Relaxed structures from a DFT study of C on O's site in a stack of orthorhombic Hf0.5Zr0.5O2 between W(001) electrodes with 6.0 more O per nm²

They can include metastable forms and reference structures, such as a clean host or a free molecule. Learned potentials proposed many of the starting structures, and made any amorphous part.

A periodic cell (CHf30O135W78Zr30), relaxed in r2SCAN:
274
Lattice="11.3919 0 0 0.3881 11.6729 0 0.3466 0.543 26.3883" pbc="T T T"
W 6.628 6.895 0.025
W 3.989 8.73 0.039
W 8.411 9.466 0.014
W 9.839 0.404 0.095
W 2.897 1.518 0.115
W 0.376 3.2 0.078
W 2.22 5.914 0.089
W 6.961 4.604 1.53
W 6.198 9.154 1.524
W 10.615 9.877 1.537
W 7.644 0.102 1.566
W 0.654 0.944 1.568
W 5.111 2.011 1.562
W 9.493 2.707 1.588
W 2.55 3.746 1.597
W 11.337 5.416 1.6
W 4.386 6.475 1.573
W 8.825 7.218 1.552
W 1.814 8.207 1.551
W 3.663 10.958 1.581
W 6.584 6.856 3.138
W 10.988 7.711 3.148
W 8.415 9.53 3.095
W 5.846 11.372 3.141
W 9.862 0.53 3.184
W 2.899 1.484 3.186
W 7.309 2.366 3.166
W 0.323 3.222 3.202
W 4.755 4.182 3.158
W 9.139 5.014 3.153
W 2.167 5.95 3.186
W 4.004 8.671 3.153
W 1.437 10.433 3.158
W 6.179 9.104 4.641
W 7.654 0.143 4.709
W 0.681 1.008 4.716
W 5.114 1.934 4.717
W 9.513 2.789 4.727
W 2.541 3.706 4.704
W 6.942 4.604 4.702
W 11.338 5.479 4.712
W 4.372 6.413 4.656
W 8.764 7.276 4.669
W 1.794 8.193 4.661
W 10.623 9.996 4.653
W 3.635 10.907 4.678
W 8.407 9.58 6.066
W 10.944 7.761 6.243
W 2.942 1.431 6.293
W 7.297 2.356 6.333
W 0.354 3.296 6.342
W 4.726 4.167 6.335
W 9.127 5.059 6.287
W 2.143 5.94 6.306
W 6.558 6.854 6.292
W 3.964 8.654 6.293
W 1.411 10.422 6.299
W 5.825 11.323 6.285
W 9.851 0.583 6.367
W 4.349 6.489 7.646
W 6.312 9.223 7.735
W 10.449 9.847 7.744
W 0.775 0.957 7.813
W 2.559 3.608 7.772
W 1.695 8.047 7.775
W 3.471 10.833 7.803
W 5.268 1.836 7.896
W 9.583 2.964 7.864
W 7.021 4.596 7.887
W 11.202 5.735 7.898
W 8.582 7.458 7.905
W 8.1 11.647 8.078
C 8.371 9.614 8.252
O 9.86 6.512 9.237
O 6.247 0.79 9.294
O 8.392 3.725 9.347
O 1.82 2.068 9.397
O 2.738 4.472 9.519
O 5.567 9.271 9.544
O 11.8 11.708 9.543
O 4.407 6.713 9.569
O 10.816 9.14 9.578
O 10.655 2.797 9.803
O 6.369 5.063 9.788
O 7.763 7.578 9.826
O 1.857 7.984 9.797
O 3.307 10.493 9.768
O 8.691 0.465 9.888
O 4.744 2.758 9.882
O 0.451 5.457 9.908
Zr 8.23 5.691 10.415
Zr 3.717 8.465 10.448
Zr 1.794 0.331 10.548
Zr 1.1 3.687 10.608
Zr 4.463 4.862 10.581
Zr 11.401 7.367 10.585
Zr 10.436 10.753 10.78
Zr 9.018 2.312 10.924
Zr 7 9.017 10.989
Zr 5.306 1.266 11.076
O 7.166 1.822 11.88
O 8.348 4.209 11.928
O 9.814 6.461 11.883
O 3.746 6.6 11.914
O 6.331 11.048 11.864
O 3.503 0.47 12.047
O 1.327 1.931 11.983
O 2.925 4.072 11.962
O 5.238 8.706 11.965
O 10.826 8.976 12.006
O 0.804 11.157 11.964
O 8.522 9.803 12.117
O 2.917 9.477 12.297
O 9.42 0.389 12.37
O 5.706 5.022 12.425
O 7.351 7.368 12.361
O 0.533 4.653 12.501
O 1.167 7.303 12.467
O 10.183 2.704 12.577
O 4.96 2.454 12.741
Hf 4.613 10.386 13.135
Hf 6.715 3.47 13.249
Hf 10.032 4.697 13.211
Hf 2.226 5.73 13.166
Hf 5.422 6.936 13.188
Hf 9.249 8.042 13.189
Hf 1.096 9.298 13.216
Hf 7.923 11.666 13.16
Hf 11.223 1.075 13.295
Hf 2.988 2.391 13.253
O 7.361 1.698 14.416
O 9.763 6.382 14.449
O 5.258 8.726 14.432
O 6.17 11.216 14.382
O 1.314 1.858 14.537
O 2.854 4.022 14.532
O 8.234 4.241 14.471
O 3.737 6.523 14.48
O 10.673 8.842 14.5
O 0.766 11.014 14.471
O 3.466 10.479 14.843
O 8.633 10.734 14.836
O 8.001 8.143 14.913
O 10.053 1.117 15.033
O 3.739 1.392 14.963
O 10.663 3.8 15.033
O 1.104 5.788 15
O 6.176 6.111 14.964
O 1.73 8.419 14.991
O 5.638 3.495 15.079
Zr 5.625 1.446 15.716
Zr 8.048 6.117 15.75
Zr 6.9 9.658 15.711
Zr 8.968 2.675 15.76
Zr 1.138 3.796 15.822
Zr 4.47 4.995 15.813
Zr 11.419 7.309 15.781
Zr 3.604 8.417 15.756
Zr 10.48 10.752 15.77
Zr 2.461 11.973 15.819
O 7.424 1.929 17.002
O 8.312 4.444 17.021
O 9.842 6.62 17.017
O 5.386 8.952 17.007
O 10.781 9.102 17.031
O 0.884 11.298 17.016
O 6.283 11.436 16.965
O 1.435 2.118 17.095
O 2.951 4.298 17.121
O 3.85 6.79 17.065
O 2.93 9.503 17.432
O 8.121 9.748 17.43
O 3.23 0.399 17.544
O 4.972 2.429 17.502
O 10.131 2.741 17.527
O 0.496 4.808 17.55
O 5.661 5.081 17.536
O 7.4 7.132 17.499
O 1.186 7.391 17.546
O 9.853 11.779 17.522
Hf 7.953 11.747 18.25
Hf 11.2 1.175 18.303
Hf 6.703 3.489 18.26
Hf 9.987 4.753 18.294
Hf 5.527 7.07 18.331
Hf 9.121 8.172 18.275
Hf 1.056 9.428 18.266
Hf 4.672 10.482 18.284
Hf 3.103 2.427 18.361
Hf 2.205 5.832 18.386
O 7.314 1.745 19.545
O 10.635 8.913 19.544
O 0.744 11.074 19.522
O 6.184 11.212 19.518
O 8.212 4.227 19.56
O 9.702 6.425 19.557
O 3.737 6.508 19.643
O 5.197 8.735 19.563
O 1.299 1.857 19.657
O 2.746 4.033 19.694
O 5.498 3.511 19.944
O 10.015 1.197 20.008
O 3.773 1.423 20.048
O 10.68 3.825 20.011
O 7.941 8.194 19.995
O 1.716 8.459 19.965
O 3.471 10.493 19.994
O 8.602 10.807 19.985
O 1.041 5.838 20.112
O 6.174 6.131 20.054
Zr 5.657 1.453 20.796
Zr 11.368 7.41 20.824
Zr 10.447 10.836 20.776
Zr 8.968 2.72 20.85
Zr 4.474 4.95 20.924
Zr 8.017 6.172 20.854
Zr 3.524 8.492 20.868
Zr 6.927 9.721 20.896
Zr 2.489 12.009 20.877
Zr 1.058 3.799 21.006
O 0.868 11.294 22.048
O 8.297 4.511 22.144
O 9.858 6.699 22.14
O 5.349 9.053 22.148
O 10.74 9.224 22.113
O 6.304 11.523 22.089
O 7.452 2.022 22.195
O 1.48 2.13 22.312
O 2.943 4.356 22.34
O 3.81 6.867 22.256
O 5.013 2.641 22.361
O 10.361 2.952 22.412
O 1.27 7.641 22.446
O 5.774 5.198 22.505
O 7.409 7.336 22.528
O 2.89 9.627 22.506
O 8.197 9.885 22.543
O 9.856 12.04 22.459
O 3.32 0.477 22.592
O 0.512 5.047 22.638
Hf 11.142 1.216 23.238
Hf 2.162 6.083 23.348
Hf 5.577 7.142 23.347
Hf 0.996 9.608 23.325
Hf 3.314 2.432 23.423
Hf 6.663 3.565 23.41
Hf 9.969 4.867 23.352
Hf 9.163 8.261 23.436
Hf 7.954 11.848 23.414
Hf 4.631 10.517 23.462
O 9.343 6.413 24.62
O 10.845 8.798 24.596
O 6.297 11.047 24.585
O 0.911 11.348 24.582
O 5.027 3.762 24.665
O 8.26 3.957 24.733
O 4.993 8.619 24.669
O 6.949 1.726 24.824
O 10.218 1.844 24.853
O 3.581 5.899 24.871
O 9.149 11.113 24.895
O 4.125 1.254 24.953
O 2.032 2.935 25.009
O 6.271 6.202 25.004
O 1.385 7.173 25.008
O 3.182 10.272 25.033
O 10.973 4.529 25.088
O 7.93 8.637 25.05
W 5.092 4.847 26.258
W 6.154 12.053 26.282
W 7.677 2.936 26.375
W 9.562 5.5 26.371
W 11.463 8.138 26.376
W 1.822 10.951 26.383

A periodic cell (CHf30O135W78Zr30), relaxed in r2SCAN:
274
Lattice="11.3919 0 0 0.3881 11.6729 0 0.3466 0.543 26.3883" pbc="T T T"
W 9.286 4.973 0.001
W 6.713 6.903 0.03
W 8.502 9.479 0.044
W 9.932 0.421 0.124
W 2.98 1.532 0.106
W 0.441 3.219 0.072
W 2.303 5.936 0.077
W 4.093 8.75 0.055
W 7.041 4.603 1.524
W 7.73 0.102 1.586
W 0.742 0.95 1.567
W 5.187 2.004 1.561
W 9.572 2.715 1.583
W 2.626 3.758 1.58
W 11.417 5.441 1.591
W 4.468 6.489 1.572
W 8.91 7.239 1.561
W 1.911 8.223 1.552
W 6.299 9.161 1.568
W 10.696 9.899 1.574
W 3.757 10.97 1.585
W 4.83 4.184 3.135
W 9.223 5.029 3.149
W 6.684 6.869 3.13
W 9.947 0.536 3.198
W 2.994 1.485 3.186
W 7.383 2.357 3.17
W 0.404 3.231 3.183
W 2.245 5.96 3.17
W 11.079 7.731 3.164
W 4.109 8.684 3.171
W 8.512 9.541 3.189
W 1.53 10.442 3.166
W 5.947 11.366 3.189
W 4.449 6.407 4.633
W 0.786 1.023 4.704
W 5.197 1.925 4.72
W 9.594 2.806 4.708
W 2.614 3.708 4.673
W 7.016 4.591 4.666
W 11.419 5.495 4.701
W 8.869 7.304 4.681
W 1.883 8.198 4.654
W 6.303 9.099 4.723
W 10.721 10.012 4.705
W 3.747 10.904 4.685
W 7.757 0.136 4.755
W 6.636 6.771 6.208
W 9.984 0.656 6.318
W 3.033 1.419 6.31
W 7.37 2.375 6.336
W 0.425 3.298 6.33
W 4.793 4.157 6.293
W 9.213 5.057 6.254
W 2.218 5.95 6.279
W 11.055 7.777 6.281
W 4.072 8.638 6.296
W 8.569 9.596 6.343
W 1.561 10.419 6.273
W 5.931 11.313 6.399
W 4.365 6.423 7.626
W 2.615 3.657 7.699
W 0.867 0.95 7.801
W 8.771 7.23 7.778
W 1.744 8.095 7.768
W 10.803 10.183 7.809
W 3.617 10.819 7.798
W 5.325 1.914 7.897
W 9.571 3.045 7.862
W 7.045 4.674 7.862
W 11.319 5.692 7.923
W 6.31 8.768 7.887
C 7.264 10.448 7.857
W 8.005 0.306 8.14
O 6.343 0.988 9.323
O 9.832 6.409 9.28
O 8.357 3.873 9.357
O 11.821 11.372 9.394
O 1.679 1.874 9.487
O 2.704 4.274 9.515
O 4.043 6.613 9.53
O 7.713 7.863 9.48
O 10.364 9.095 9.54
O 5.378 8.96 9.603
O 6.285 5.248 9.734
O 10.626 2.875 9.797
O 1.694 8.258 9.796
O 3.431 10.528 9.774
O 4.792 2.846 9.917
O 0.563 5.523 9.909
O 8.768 0.603 9.968
Zr 8.102 5.873 10.429
Zr 11.317 7.407 10.533
Zr 3.596 8.406 10.53
Zr 1.046 3.646 10.593
Zr 4.401 4.847 10.585
Zr 2.165 11.874 10.611
Zr 10.367 10.738 10.775
Zr 8.92 2.488 10.866
Zr 6.903 9.054 10.976
Zr 5.296 1.297 11.07
O 6.303 11.06 11.81
O 7.153 1.849 11.912
O 8.266 4.327 11.917
O 9.778 6.521 11.873
O 3.713 6.649 11.938
O 0.726 11.186 11.943
O 3.465 0.479 12.048
O 1.281 1.926 12.01
O 2.878 4.099 11.977
O 5.188 8.752 12.044
O 10.802 8.998 11.98
O 7.286 7.301 12.097
O 8.441 9.766 12.139
O 2.837 9.548 12.28
O 5.632 5.024 12.417
O 1.139 7.317 12.425
O 9.381 0.276 12.475
O 0.464 4.646 12.471
O 10.07 2.709 12.555
O 4.913 2.455 12.737
Hf 9.976 4.713 13.2
Hf 2.153 5.735 13.161
Hf 5.371 6.944 13.202
Hf 9.215 8.066 13.172
Hf 1.04 9.303 13.218
Hf 4.561 10.416 13.157
Hf 7.891 11.671 13.178
Hf 11.144 1.095 13.289
Hf 2.935 2.393 13.258
Hf 6.656 3.488 13.261
O 7.3 1.69 14.435
O 9.696 6.383 14.442
O 6.119 11.189 14.373
O 1.259 1.853 14.549
O 2.791 4.014 14.542
O 8.187 4.228 14.47
O 3.688 6.503 14.476
O 5.182 8.709 14.47
O 10.616 8.829 14.482
O 0.709 11.018 14.457
O 7.879 8.123 14.785
O 3.4 10.471 14.845
O 3.697 1.373 14.945
O 6.135 6.081 14.936
O 8.571 10.724 14.868
O 10.614 3.793 15.007
O 1.035 5.781 14.971
O 1.677 8.405 14.972
O 10.007 1.122 15.05
O 5.579 3.487 15.076
Zr 5.573 1.44 15.728
Zr 7.999 6.105 15.743
Zr 6.845 9.638 15.713
Zr 8.918 2.672 15.763
Zr 1.079 3.782 15.823
Zr 4.415 4.984 15.815
Zr 11.371 7.298 15.783
Zr 3.542 8.41 15.773
Zr 10.429 10.758 15.77
Zr 2.407 11.974 15.819
O 7.379 1.926 17.011
O 8.272 4.444 17.018
O 9.789 6.622 17.01
O 5.334 8.952 17.022
O 10.74 9.097 17.02
O 0.838 11.293 17.012
O 6.242 11.426 16.963
O 1.393 2.114 17.101
O 2.902 4.293 17.125
O 3.812 6.78 17.065
O 2.881 9.501 17.436
O 8.082 9.73 17.416
O 3.191 0.392 17.538
O 4.925 2.428 17.496
O 10.096 2.736 17.519
O 0.446 4.815 17.533
O 5.628 5.074 17.524
O 7.347 7.149 17.453
O 1.153 7.381 17.525
O 9.81 11.773 17.521
Hf 11.159 1.166 18.306
Hf 6.662 3.483 18.267
Hf 9.944 4.744 18.298
Hf 5.486 7.064 18.333
Hf 9.078 8.164 18.281
Hf 1.01 9.417 18.267
Hf 4.627 10.476 18.296
Hf 7.912 11.733 18.25
Hf 3.061 2.419 18.368
Hf 2.165 5.821 18.392
O 7.275 1.724 19.549
O 10.601 8.889 19.542
O 0.699 11.057 19.518
O 6.152 11.189 19.524
O 8.181 4.2 19.559
O 9.652 6.41 19.559
O 3.706 6.484 19.642
O 5.15 8.717 19.569
O 1.267 1.836 19.657
O 2.704 4.018 19.7
O 5.46 3.494 19.943
O 9.978 1.177 20.006
O 3.75 1.406 20.04
O 10.654 3.804 19.997
O 6.153 6.109 20.034
O 7.892 8.173 19.984
O 1.688 8.438 19.952
O 3.431 10.475 20.004
O 8.577 10.782 19.971
O 0.994 5.819 20.101
Zr 5.628 1.435 20.806
Zr 11.339 7.392 20.828
Zr 10.415 10.816 20.784
Zr 8.946 2.704 20.852
Zr 4.451 4.938 20.93
Zr 7.977 6.157 20.876
Zr 3.486 8.474 20.886
Zr 6.9 9.701 20.902
Zr 2.462 11.998 20.878
Zr 1.016 3.787 21.019
O 0.854 11.266 22.042
O 8.298 4.488 22.137
O 9.841 6.679 22.146
O 5.334 9.03 22.149
O 10.731 9.198 22.115
O 6.289 11.502 22.101
O 7.442 1.995 22.197
O 3.805 6.841 22.249
O 1.467 2.106 22.313
O 2.933 4.341 22.346
O 5.007 2.633 22.368
O 10.369 2.933 22.399
O 1.274 7.616 22.424
O 5.786 5.184 22.49
O 7.394 7.326 22.543
O 2.889 9.601 22.54
O 8.194 9.868 22.529
O 9.849 12.024 22.464
O 0.504 5.039 22.639
O 3.702 12.131 22.575
Hf 11.14 1.189 23.24
Hf 0.987 9.584 23.336
Hf 3.297 2.409 23.41
Hf 6.675 3.551 23.405
Hf 9.958 4.845 23.37
Hf 2.163 6.074 23.355
Hf 5.557 7.118 23.374
Hf 9.165 8.25 23.446
Hf 7.951 11.822 23.424
Hf 4.646 10.514 23.46
O 9.349 6.399 24.631
O 10.853 8.784 24.601
O 6.306 11.035 24.604
O 0.954 11.327 24.572
O 5.091 3.773 24.688
O 8.298 3.91 24.692
O 5.043 8.621 24.678
O 6.981 1.695 24.845
O 3.651 5.944 24.837
O 4.138 1.264 24.926
O 10.262 1.837 24.868
O 9.158 11.08 24.883
O 2.077 2.963 25.006
O 6.333 6.203 25.014
O 1.453 7.224 25.002
O 11.022 4.549 25.088
O 7.979 8.646 25.072
O 3.265 10.296 25.057
W 5.172 4.857 26.27
W 6.245 12.046 26.309
W 7.746 2.919 26.371
W 11.562 8.183 26.382
W 1.885 10.92 26.382

A periodic cell (Hf30O136W78Zr30), relaxed in r2SCAN:
274
Lattice="11.3919 0 0 0.3881 11.6729 0 0.3466 0.543 26.3883" pbc="T T T"
W 9.31 5.024 0.009
W 6.729 6.956 0.043
W 9.959 0.487 0.146
W 3.005 1.592 0.11
W 0.465 3.271 0.074
W 2.327 6 0.074
W 4.115 8.798 0.059
W 8.523 9.53 0.051
W 7.061 4.652 1.526
W 7.75 0.161 1.595
W 0.768 1.008 1.571
W 5.204 2.052 1.579
W 9.594 2.778 1.592
W 2.651 3.82 1.584
W 11.443 5.5 1.594
W 4.485 6.545 1.585
W 8.929 7.293 1.57
W 1.932 8.282 1.563
W 6.316 9.221 1.567
W 10.715 9.958 1.583
W 3.773 11.024 1.593
W 4.848 4.242 3.147
W 9.244 5.091 3.143
W 6.702 6.93 3.142
W 9.967 0.598 3.209
W 3.016 1.544 3.193
W 7.402 2.421 3.172
W 0.429 3.291 3.187
W 2.264 6.016 3.173
W 11.096 7.791 3.165
W 4.13 8.745 3.183
W 8.528 9.61 3.201
W 1.553 10.5 3.174
W 5.972 11.431 3.204
W 4.462 6.465 4.648
W 0.809 1.077 4.707
W 5.217 1.98 4.739
W 9.623 2.879 4.72
W 2.637 3.763 4.686
W 7.037 4.663 4.663
W 11.435 5.556 4.704
W 8.881 7.383 4.688
W 1.893 8.254 4.67
W 6.327 9.187 4.729
W 10.726 10.07 4.716
W 3.784 10.974 4.698
W 7.784 0.209 4.78
W 9.229 5.154 6.228
W 6.632 6.846 6.219
W 10.021 0.701 6.333
W 3.046 1.47 6.318
W 7.414 2.489 6.308
W 0.452 3.359 6.335
W 4.804 4.207 6.316
W 2.241 5.996 6.278
W 11.051 7.853 6.262
W 4.085 8.712 6.31
W 1.583 10.48 6.276
W 8.562 9.684 6.383
W 5.975 11.414 6.455
W 2.624 3.701 7.734
W 4.423 6.536 7.665
W 6.251 8.873 7.748
W 0.91 1.039 7.809
W 8.769 7.302 7.777
W 1.719 8.038 7.781
W 10.906 10.196 7.816
W 3.645 10.907 7.836
W 5.281 2.062 7.935
W 9.618 3.056 7.912
W 7.109 4.731 7.854
W 11.299 5.773 7.936
W 8.023 0.635 8.05
O 7.349 10.592 8.028
O 8.452 4.023 9.3
O 9.84 6.487 9.257
O 6.655 1.459 9.375
O 11.844 11.398 9.393
O 1.705 1.948 9.479
O 2.67 4.422 9.518
O 7.755 7.884 9.519
O 10.425 9.144 9.544
O 4.242 6.678 9.579
O 5.45 9.203 9.555
O 6.311 5.173 9.741
O 10.593 2.813 9.772
O 1.733 8.132 9.817
O 3.32 10.483 9.766
O 4.635 2.773 9.869
O 0.472 5.496 9.911
O 8.767 0.341 10.015
Zr 8.108 5.894 10.444
Zr 3.644 8.451 10.477
Zr 1.783 0.248 10.602
Zr 8.735 2.391 10.612
Zr 1.02 3.65 10.592
Zr 4.403 4.841 10.59
Zr 11.323 7.403 10.563
Zr 10.439 10.712 10.865
Zr 5.339 1.261 11.026
Zr 6.911 9.026 10.982
O 6.305 11.037 11.769
O 8.199 4.267 11.865
O 9.762 6.461 11.858
O 3.684 6.59 11.927
O 3.462 0.432 12.024
O 7.186 1.744 11.962
O 1.273 1.925 11.998
O 2.86 4.056 11.955
O 5.182 8.7 12.006
O 10.796 8.955 12.01
O 0.784 11.186 11.963
O 7.26 7.231 12.104
O 8.385 9.677 12.239
O 2.843 9.472 12.285
O 9.985 2.595 12.432
O 5.599 4.964 12.424
O 0.437 4.593 12.464
O 1.106 7.268 12.455
O 4.918 2.411 12.65
O 9.815 11.741 12.629
Hf 9.922 4.591 13.135
Hf 4.551 10.374 13.145
Hf 2.938 2.347 13.227
Hf 6.666 3.423 13.237
Hf 2.14 5.688 13.154
Hf 5.346 6.889 13.183
Hf 9.207 7.987 13.198
Hf 1.055 9.266 13.247
Hf 7.889 11.61 13.194
Hf 11.105 1.115 13.284
O 9.683 6.29 14.423
O 5.178 8.657 14.447
O 6.114 11.124 14.356
O 7.281 1.637 14.461
O 1.268 1.803 14.53
O 2.779 3.962 14.522
O 8.173 4.164 14.454
O 3.67 6.458 14.471
O 10.605 8.772 14.494
O 0.712 10.974 14.469
O 7.888 8.063 14.815
O 3.391 10.417 14.83
O 3.702 1.31 14.905
O 10.61 3.69 14.931
O 6.119 6.033 14.927
O 8.54 10.691 14.942
O 5.549 3.432 15.044
O 1.031 5.728 14.979
O 1.666 8.357 14.99
O 10.014 1.085 15.079
Zr 5.556 1.395 15.732
Zr 7.984 6.052 15.731
Zr 6.84 9.589 15.715
Zr 8.897 2.618 15.766
Zr 1.059 3.733 15.796
Zr 4.404 4.932 15.8
Zr 11.356 7.238 15.784
Zr 3.542 8.361 15.764
Zr 10.427 10.714 15.755
Zr 2.387 11.928 15.795
O 7.362 1.882 17.024
O 8.26 4.395 17.008
O 9.771 6.574 17.004
O 5.316 8.902 17.012
O 10.716 9.052 17.022
O 0.832 11.244 17.012
O 6.219 11.378 16.959
O 1.373 2.067 17.081
O 2.886 4.242 17.111
O 3.792 6.731 17.059
O 2.871 9.453 17.435
O 4.909 2.392 17.493
O 10.083 2.701 17.513
O 0.425 4.77 17.512
O 5.613 5.029 17.515
O 7.334 7.098 17.456
O 1.13 7.338 17.534
O 8.041 9.682 17.454
O 9.798 11.724 17.53
O 3.566 12.026 17.524
Hf 7.897 11.691 18.249
Hf 11.143 1.123 18.291
Hf 6.647 3.444 18.271
Hf 9.927 4.708 18.293
Hf 5.47 7.022 18.322
Hf 9.062 8.12 18.276
Hf 0.994 9.377 18.258
Hf 4.613 10.436 18.284
Hf 3.036 2.379 18.354
Hf 2.152 5.774 18.376
O 10.581 8.859 19.543
O 0.69 11.022 19.514
O 6.13 11.16 19.523
O 7.254 1.688 19.554
O 1.252 1.802 19.64
O 8.167 4.163 19.554
O 9.634 6.374 19.558
O 3.686 6.453 19.636
O 5.137 8.682 19.56
O 2.689 3.986 19.691
O 9.969 1.147 20.002
O 3.729 1.383 20.042
O 5.448 3.465 19.954
O 10.639 3.771 19.993
O 6.136 6.078 20.03
O 7.883 8.143 19.994
O 1.668 8.414 19.958
O 3.421 10.446 20.004
O 8.557 10.76 19.985
O 0.975 5.788 20.087
Zr 5.605 1.412 20.809
Zr 8.934 2.669 20.848
Zr 11.321 7.36 20.823
Zr 10.404 10.784 20.777
Zr 4.436 4.917 20.93
Zr 7.956 6.137 20.882
Zr 3.472 8.444 20.876
Zr 6.885 9.674 20.892
Zr 2.44 11.967 20.864
Zr 0.997 3.771 21.009
O 0.839 11.232 22.035
O 8.281 4.464 22.132
O 9.823 6.652 22.147
O 5.321 8.992 22.14
O 10.709 9.171 22.118
O 6.254 11.473 22.1
O 7.421 1.964 22.193
O 3.78 6.815 22.244
O 1.435 2.081 22.302
O 2.919 4.319 22.346
O 4.989 2.614 22.393
O 10.342 2.913 22.401
O 1.247 7.583 22.424
O 5.772 5.174 22.492
O 2.881 9.562 22.549
O 8.167 9.853 22.537
O 9.83 12.003 22.456
O 0.492 5.013 22.632
O 7.377 7.306 22.555
O 3.67 12.108 22.579
Hf 11.12 1.161 23.228
Hf 0.976 9.556 23.336
Hf 3.255 2.385 23.389
Hf 6.679 3.54 23.392
Hf 9.943 4.827 23.374
Hf 2.149 6.058 23.361
Hf 5.53 7.108 23.385
Hf 9.15 8.237 23.445
Hf 4.641 10.489 23.44
Hf 7.927 11.804 23.416
O 9.331 6.402 24.631
O 10.833 8.794 24.611
O 6.274 11.062 24.611
O 0.963 11.314 24.559
O 5.184 3.82 24.738
O 8.311 3.895 24.675
O 5.037 8.642 24.677
O 3.668 5.983 24.828
O 4.136 1.325 24.929
O 6.985 1.699 24.859
O 10.321 1.862 24.875
O 9.145 11.11 24.879
O 2.097 3.024 25.003
O 6.344 6.257 25.037
O 1.479 7.29 24.994
O 11.036 4.597 25.092
O 7.992 8.681 25.084
O 3.286 10.337 25.065
W 5.2 4.909 26.294
W 6.263 12.088 26.31
W 7.759 2.941 26.371
W 11.578 8.234 26.386
W 1.9 10.957 26.38
